Relaxed structures: I4/mmm OsAl2(110) on F-43m GaAs(111)B

3 cells of OsAl2(110) on 4 of GaAs(111)B, with [3-31] along [10-1]; the film is strained by +3.6% and −3.6% in the plane and +0.5% along its normal. The learned potential PET-MAD placed the film on the substrate, for up to three pairs of terminations. DFT then relaxed up to 6 Å on each side of the interface, with the rest of the substrate held and the rest of the film rigid, and the same atoms of each slab alone.

The interface (60 Al, 28 As, 28 Ga and 30 Os atoms), relaxed in r2SCAN+rVV10:
146
Lattice="7.9899 0 0 -3.9949 6.9194 0 0 0 57.6" pbc="T T F"
As -2.003 5.761 6.676
Ga -2.003 3.704 8.234
Ga -3.782 6.794 8.242
Ga -0.223 6.79 8.245
As 5.984 1.148 8.763
Ga 1.994 3.463 9.118
As 1.994 1.129 9.382
As -0.03 4.619 9.383
As 4.017 4.624 9.386
Ga 5.992 1.155 11.48
Ga 1.997 1.166 11.804
Ga 0.011 4.606 11.804
Ga 3.985 4.607 11.807
As 0 2.307 12.538
As 3.995 2.307 12.538
As -1.998 5.766 12.538
As 1.998 5.766 12.538
Ga 0 2.307 14.985
Ga 3.995 2.307 14.985
Ga -1.998 5.766 14.985
Ga 1.998 5.766 14.985
As 0 0 15.8
As 3.995 0 15.8
As -1.997 3.46 15.8
As 1.997 3.46 15.8
Ga 0 0 18.246
Ga 3.995 0 18.246
Ga -1.997 3.46 18.246
Ga 1.997 3.46 18.246
As 1.998 1.153 19.062
As 5.992 1.153 19.062
As 0 4.613 19.062
As 3.995 4.613 19.062
Ga 1.998 1.153 21.508
Ga 5.992 1.153 21.508
Ga 0 4.613 21.508
Ga 3.995 4.613 21.508
As 0 2.307 22.324
As 3.995 2.307 22.324
As -1.998 5.766 22.324
As 1.998 5.766 22.324
Ga -0.003 2.366 24.746
Ga -1.937 5.726 24.746
Ga 1.934 5.729 24.747
Ga 3.984 2.309 24.916
As 3.991 6.911 25.213
As -1.943 3.481 25.716
As 1.933 3.493 25.727
As -0.007 6.857 25.706
Ga 7.95 0.053 27.546
Ga -1.712 3.509 28.272
Ga 1.897 3.624 28.286
Ga -0.123 6.531 28.255
As 1.929 1.116 28.393
As 5.937 1.084 28.359
As 4.056 4.741 28.423
Al 0.021 4.565 30.478
Al 1.283 2.255 30.612
Os 6.655 2.297 30.612
Os 2.637 4.537 30.641
Al -2.625 4.602 30.633
Al 3.998 6.84 30.589
Os -1.307 6.881 30.622
Al 1.337 6.854 30.619
Al 3.999 2.257 30.676
Al 2.022 1.074 32.849
Al 7.318 1.126 32.841
Os 0.651 3.413 32.839
Al -0.675 5.711 32.831
Os 4.666 1.088 32.862
Al 3.299 3.436 32.867
Al 5.991 3.374 32.858
Al 2.014 5.693 32.858
Os 4.662 5.713 32.856
Al 4.007 2.23 35.095
Os 6.658 2.25 35.092
Al 1.315 2.273 35.083
Al 0.009 4.54 35.084
Os 2.662 4.559 35.094
Al 5.315 4.577 35.093
Os -1.332 6.862 35.087
Al 1.318 6.881 35.098
Al 4.008 6.85 35.09
Al 2.022 1.085 37.333
Os 4.66 1.099 37.333
Al 7.301 1.111 37.333
Os 0.665 3.405 37.333
Al 3.306 3.418 37.333
Al 6.017 3.391 37.333
Al -0.689 5.724 37.333
Al 2.022 5.698 37.333
Os 4.66 5.712 37.333
Al 4.019 2.238 39.571
Al 1.308 2.265 39.571
Os 6.657 2.252 39.571
Al 0.024 4.545 39.571
Os 2.662 4.558 39.571
Al 5.303 4.571 39.571
Os -1.333 6.865 39.571
Al 1.308 6.878 39.571
Al 4.019 6.851 39.571
Al 2.022 1.085 41.809
Os 4.66 1.099 41.809
Al 7.301 1.111 41.809
Os 0.665 3.405 41.809
Al 3.306 3.418 41.809
Al 6.017 3.391 41.809
Al -0.689 5.724 41.809
Al 2.022 5.698 41.809
Os 4.66 5.712 41.809
Al 4.019 2.238 44.047
Al 1.308 2.265 44.046
Os 6.657 2.252 44.047
Al 0.024 4.545 44.047
Os 2.662 4.558 44.047
Al 5.303 4.571 44.046
Os -1.333 6.865 44.047
Al 1.308 6.878 44.046
Al 4.019 6.851 44.047
Al 2.022 1.085 46.285
Os 4.66 1.099 46.285
Al 7.301 1.111 46.284
Os 0.665 3.405 46.285
Al 3.306 3.418 46.284
Al 6.017 3.391 46.285
Al -0.689 5.724 46.284
Al 2.022 5.698 46.285
Os 4.66 5.712 46.285
Os 6.658 2.251 48.489
Os 2.663 4.558 48.489
Os -1.332 6.864 48.489
Al 4.011 2.222 48.57
Al 1.314 2.278 48.569
Al 0.016 4.529 48.57
Al 5.309 4.585 48.569
Al 4.011 6.835 48.57
Al 1.314 6.891 48.569
Os 4.662 1.096 50.703
Os 0.667 3.402 50.703
Os 4.662 5.709 50.703
Al 2.009 1.074 50.891
Al 7.308 1.12 50.894
Al 3.313 3.427 50.894
Al 6.004 3.381 50.891
Al -0.681 5.733 50.894
Al 2.009 5.687 50.891

The strained slab of I4/mmm OsAl2(110) alone (60 Al and 30 Os atoms), relaxed in r2SCAN+rVV10:
90
Lattice="7.9899 0 0 -3.9949 6.9194 0 0 0 33.6" pbc="T T F"
Al 0.192 1.874 6.68
Al 5.482 1.913 6.68
Al 1.487 4.22 6.679
Al 4.187 4.18 6.68
Al -2.508 6.526 6.68
Al 0.192 6.487 6.68
Os 2.837 1.894 6.828
Os -1.158 4.2 6.828
Os 2.837 6.507 6.828
Os 0.839 0.741 9.001
Al 6.18 0.719 8.97
Al 3.488 0.762 8.97
Al 2.185 3.026 8.97
Os 4.834 3.047 9.001
Al -0.507 3.069 8.97
Al -1.81 5.332 8.97
Os 0.839 5.354 9.001
Al 3.488 5.375 8.97
Al 0.186 1.876 11.212
Os 2.837 1.894 11.217
Al 5.487 1.912 11.212
Os -1.158 4.201 11.217
Al 1.492 4.218 11.212
Al 4.182 4.183 11.212
Al -2.503 6.525 11.212
Al 0.187 6.489 11.212
Os 2.837 6.507 11.217
Os 0.839 0.741 13.453
Al 6.191 0.728 13.453
Al 3.48 0.754 13.453
Al 2.196 3.034 13.453
Os 4.833 3.048 13.453
Al -0.515 3.061 13.453
Al -1.799 5.341 13.453
Os 0.839 5.354 13.453
Al 3.48 5.367 13.453
Al 0.198 1.881 15.691
Os 2.836 1.895 15.691
Al 5.477 1.907 15.691
Os -1.159 4.201 15.691
Al 1.482 4.214 15.691
Al 4.193 4.187 15.691
Al -2.513 6.52 15.691
Al 0.198 6.494 15.691
Os 2.836 6.508 15.691
Os 0.839 0.741 17.929
Al 6.191 0.728 17.929
Al 3.48 0.754 17.929
Al 2.196 3.034 17.929
Os 4.833 3.048 17.929
Al -0.515 3.061 17.929
Al -1.799 5.341 17.929
Os 0.839 5.354 17.929
Al 3.48 5.367 17.929
Al 0.198 1.881 20.167
Os 2.836 1.895 20.167
Al 5.477 1.907 20.166
Os -1.159 4.201 20.167
Al 1.482 4.214 20.166
Al 4.193 4.187 20.167
Al -2.513 6.52 20.166
Al 0.198 6.494 20.167
Os 2.836 6.508 20.167
Os 0.839 0.741 22.405
Al 6.191 0.728 22.405
Al 3.48 0.754 22.404
Al 2.196 3.034 22.405
Os 4.833 3.048 22.405
Al -0.515 3.061 22.404
Al -1.799 5.341 22.405
Os 0.839 5.354 22.405
Al 3.48 5.367 22.404
Os 2.837 1.894 24.609
Os -1.158 4.2 24.609
Os 2.837 6.507 24.609
Al 0.19 1.865 24.69
Al 5.483 1.921 24.689
Al 1.488 4.228 24.689
Al 4.185 4.171 24.69
Al -2.507 6.534 24.689
Al 0.19 6.478 24.69
Os 0.841 0.739 26.823
Os 4.836 3.045 26.823
Os 0.841 5.351 26.823
Al 6.178 0.717 27.011
Al 3.487 0.763 27.014
Al 2.183 3.024 27.011
Al -0.507 3.07 27.014
Al -1.812 5.33 27.011
Al 3.487 5.376 27.014

The interface (60 Al, 28 As, 28 Ga and 30 Os atoms), relaxed in r2SCAN+rVV10:
146
Lattice="7.9899 0 0 -3.9949 6.9194 0 0 0 57.6" pbc="T T F"
Ga 3.992 2.481 7.274
Ga -2.154 5.673 7.275
Ga 2.153 5.671 7.27
As -0.003 0.291 7.358
As -1.746 3.308 7.357
As 1.741 3.31 7.355
As 0 6.915 7.418
Ga 0.002 0.004 9.839
Ga -1.991 3.454 9.839
Ga 1.993 3.455 9.837
Ga 0.003 6.918 9.914
As 1.993 1.155 10.704
As 6.001 1.155 10.705
As 0.002 4.604 10.704
As 3.996 4.611 10.694
Ga 1.998 1.153 13.141
Ga 5.992 1.153 13.141
Ga 0 4.613 13.141
Ga 3.995 4.613 13.141
As 0 2.307 13.956
As 3.995 2.307 13.956
As -1.998 5.766 13.956
As 1.998 5.766 13.956
Ga 0 2.307 16.402
Ga 3.995 2.307 16.402
Ga -1.998 5.766 16.402
Ga 1.998 5.766 16.402
As 0 0 17.218
As 3.995 0 17.218
As -1.997 3.46 17.218
As 1.997 3.46 17.218
Ga 0 0 19.664
Ga 3.995 0 19.664
Ga -1.997 3.46 19.664
Ga 1.997 3.46 19.664
As 1.998 1.153 20.48
As 5.992 1.153 20.48
As 0 4.613 20.48
As 3.995 4.613 20.48
Ga 1.998 1.153 22.926
Ga 5.992 1.153 22.926
Ga 0 4.613 22.926
Ga 3.995 4.613 22.926
As 4.06 2.308 23.731
As 2.005 5.797 23.669
As -0.053 2.274 23.777
As -2.031 5.775 23.82
As 2.002 3.481 26.082
Ga 1.947 5.913 26.102
Ga 4.377 2.388 26.183
Ga -0.162 2.23 26.278
Ga -2.095 5.89 26.316
As 3.984 0.062 26.994
As -1.774 3.707 27.472
As 3.755 6.865 27.464
Ga 2.42 2.432 28.054
Al 0.205 6.518 29.486
Al 5.443 1.873 30.044
Os -1.201 4.157 29.978
Al 4.163 4.172 30.032
Al 1.449 4.303 30.044
Os 2.905 6.536 29.987
Al 0.208 1.887 30.055
Al -2.433 6.533 30.055
Os 2.833 1.905 30.224
Os 0.853 0.729 32.299
Al 3.537 0.698 32.281
Al 6.208 0.711 32.28
Al 2.182 3.034 32.339
Os 4.847 3.04 32.297
Al -0.505 3.076 32.282
Al -1.806 5.309 32.285
Os 0.848 5.351 32.296
Al 3.495 5.381 32.272
Al 0.197 1.871 34.525
Os 2.85 1.885 34.54
Al 5.5 1.907 34.526
Os -1.148 4.196 34.533
Al 1.497 4.224 34.533
Al 4.186 4.177 34.523
Al -2.49 6.519 34.528
Al 0.194 6.485 34.533
Os 2.846 6.501 34.531
Os 0.849 0.736 36.772
Al 3.49 0.749 36.772
Al 6.201 0.722 36.772
Al 2.206 3.029 36.772
Os 4.844 3.042 36.772
Al -0.505 3.055 36.772
Al -1.789 5.335 36.772
Os 0.849 5.349 36.772
Al 3.49 5.362 36.772
Al 0.209 1.876 39.01
Os 2.846 1.889 39.01
Al 5.487 1.902 39.01
Os -1.149 4.196 39.01
Al 1.493 4.208 39.01
Al 4.204 4.182 39.01
Al -2.502 6.515 39.01
Al 0.209 6.489 39.01
Os 2.846 6.502 39.01
Os 0.849 0.736 41.248
Al 3.49 0.749 41.248
Al 6.201 0.722 41.248
Al 2.206 3.029 41.248
Os 4.844 3.042 41.248
Al -0.505 3.055 41.248
Al -1.789 5.335 41.248
Os 0.849 5.349 41.248
Al 3.49 5.362 41.248
Al 0.209 1.876 43.486
Os 2.846 1.889 43.486
Al 5.487 1.902 43.486
Os -1.149 4.196 43.486
Al 1.493 4.208 43.486
Al 4.204 4.182 43.486
Al -2.502 6.515 43.486
Al 0.209 6.489 43.486
Os 2.846 6.502 43.486
Os 0.849 0.736 45.724
Al 3.49 0.749 45.724
Al 6.201 0.722 45.724
Al 2.206 3.029 45.724
Os 4.844 3.042 45.724
Al -0.505 3.055 45.724
Al -1.789 5.335 45.724
Os 0.849 5.349 45.724
Al 3.49 5.362 45.724
Os 2.847 1.889 47.928
Os -1.148 4.195 47.928
Os 2.847 6.501 47.928
Al 0.201 1.86 48.009
Al 5.493 1.916 48.008
Al 1.498 4.222 48.008
Al 4.196 4.166 48.009
Al -2.497 6.529 48.008
Al 0.201 6.473 48.009
Os 0.852 0.733 50.142
Os 4.847 3.04 50.142
Os 0.852 5.346 50.142
Al 6.188 0.712 50.33
Al 3.498 0.758 50.333
Al 2.193 3.018 50.33
Al -0.497 3.064 50.333
Al -1.802 5.325 50.33
Al 3.498 5.371 50.333
